Relaxed crystal structures

KCrP2Se7 (C2), relaxed in r2SCAN:
{"group": "C2", "cell": {"a": 9.109, "b": 10.242, "c": 6.697, "beta": 98.11}, "sites": [["K", "2a", 0, 0, 0], ["Cr", "2b", 0, 0.4131, 0.5], ["P", "4c", 0.2042, 0.7589, 0.5764], ["Se", "2b", 0, 0.8917, 0.5], ["Se", "4c", 0.1521, 0.5804, 0.7296], ["Se", "4c", 0.1564, 0.3886, 0.217], ["Se", "4c", 0.1769, 0.2441, 0.6846]]}

KMoP2Se7 (C2), relaxed in r2SCAN:
{"group": "C2", "cell": {"a": 9.236, "b": 10.326, "c": 6.858, "beta": 101.3}, "sites": [["K", "2a", 0, 0, 0], ["Mo", "2b", 0, 0.4599, 0.5], ["P", "4c", 0.2929, 0.6175, 0.4187], ["Se", "2b", 0, 0.9876, 0.5], ["Se", "4c", 0.1866, 0.6396, 0.6759], ["Se", "4c", 0.1513, 0.4846, 0.2172], ["Se", "4c", 0.1608, 0.2917, 0.7405]]}

KCrP2Se7 (C2), relaxed in r2SCAN:
{"group": "C2", "cell": {"a": 9.11, "b": 10.158, "c": 6.857, "beta": 100.8}, "sites": [["K", "2a", 0, 0, 0], ["Cr", "2b", 0, 0.4639, 0.5], ["P", "4c", 0.2921, 0.6186, 0.4232], ["Se", "2b", 0, 0.9852, 0.5], ["Se", "4c", 0.1811, 0.639, 0.6782], ["Se", "4c", 0.1474, 0.4857, 0.2228], ["Se", "4c", 0.1592, 0.2965, 0.7321]]}

CsMoP2Se7 (C2), relaxed in r2SCAN:
{"group": "C2", "cell": {"a": 9.261, "b": 10.333, "c": 7.263, "beta": 100.14}, "sites": [["Cs", "2a", 0, 0, 0], ["Mo", "2b", 0, 0.5176, 0.5], ["P", "4c", 0.2959, 0.6728, 0.4233], ["Se", "2b", 0, 0.0418, 0.5], ["Se", "4c", 0.1853, 0.6952, 0.6646], ["Se", "4c", 0.1532, 0.5439, 0.2313], ["Se", "4c", 0.1524, 0.3468, 0.724]]}

CsMoP2S7 (C2), relaxed in r2SCAN:
{"group": "C2", "cell": {"a": 8.773, "b": 9.861, "c": 6.884, "beta": 97.04}, "sites": [["Cs", "2a", 0, 0, 0], ["Mo", "2b", 0, 0.4059, 0.5], ["P", "4c", 0.1989, 0.7507, 0.5763], ["S", "2b", 0, 0.8764, 0.5], ["S", "4c", 0.1417, 0.5809, 0.7146], ["S", "4c", 0.1679, 0.3731, 0.2349], ["S", "4c", 0.1854, 0.2311, 0.6594]]}

KCrAs2Se7 (C2), relaxed in r2SCAN:
{"group": "C2", "cell": {"a": 9.403, "b": 10.436, "c": 6.758, "beta": 98.04}, "sites": [["K", "2a", 0, 0, 0], ["Cr", "2b", 0, 0.3926, 0.5], ["As", "4c", 0.205, 0.7389, 0.5725], ["Se", "2b", 0, 0.8802, 0.5], ["Se", "4c", 0.1557, 0.5498, 0.7264], ["Se", "4c", 0.1483, 0.3714, 0.2144], ["Se", "4c", 0.1667, 0.2304, 0.696]]}

CsMoP2Te7 (C2), relaxed in r2SCAN:
{"group": "C2", "cell": {"a": 10.136, "b": 11.131, "c": 7.684, "beta": 100.19}, "sites": [["Cs", "2a", 0, 0, 0], ["Mo", "2b", 0, 0.4665, 0.5], ["P", "4c", 0.3, 0.6193, 0.4249], ["Te", "2b", 0, -0.0213, 0.5], ["Te", "4c", 0.1772, 0.641, 0.6727], ["Te", "4c", 0.1485, 0.4859, 0.2285], ["Te", "4c", 0.1556, 0.3036, 0.7297]]}

LiMoP2O7 (C2), relaxed in r2SCAN:
{"group": "C2", "cell": {"a": 6.644, "b": 8.409, "c": 4.543, "beta": 103.06}, "sites": [["Li", "2a", 0, 0.68, 0], ["Mo", "2a", 0, 0.3069, 0], ["P", "4c", 0.2074, -0.0286, 0.4124], ["O", "2b", 0, 0.9134, 0.5], ["O", "4c", 0.3657, -0.0095, 0.7122], ["O", "4c", 0.1795, 0.1285, 0.2498], ["O", "4c", 0.2469, 0.8327, 0.2148]]}

LiMoAs2O7 (C2), relaxed in r2SCAN:
{"group": "C2", "cell": {"a": 6.808, "b": 8.566, "c": 4.816, "beta": 103.49}, "sites": [["Li", "2a", 0, 0.68, 0], ["Mo", "2a", 0, 0.3047, 0], ["As", "4c", 0.2161, 0.9677, 0.4097], ["O", "2b", 0, 0.8946, 0.5], ["O", "4c", 0.386, 0.9883, 0.7243], ["O", "4c", 0.1854, 0.1409, 0.2518], ["O", "4c", 0.2487, 0.8205, 0.1918]]}

KCrAs2S7 (C2), relaxed in r2SCAN:
{"group": "C2", "cell": {"a": 8.896, "b": 9.916, "c": 6.476, "beta": 97.52}, "sites": [["K", "2a", 0, 0, 0], ["Cr", "2b", 0, 0.3832, 0.5], ["As", "4c", 0.2048, 0.7289, 0.5741], ["S", "2b", 0, 0.8655, 0.5], ["S", "4c", 0.1488, 0.5463, 0.7243], ["S", "4c", 0.1528, 0.3596, 0.219], ["S", "4c", 0.1692, 0.2186, 0.6871]]}
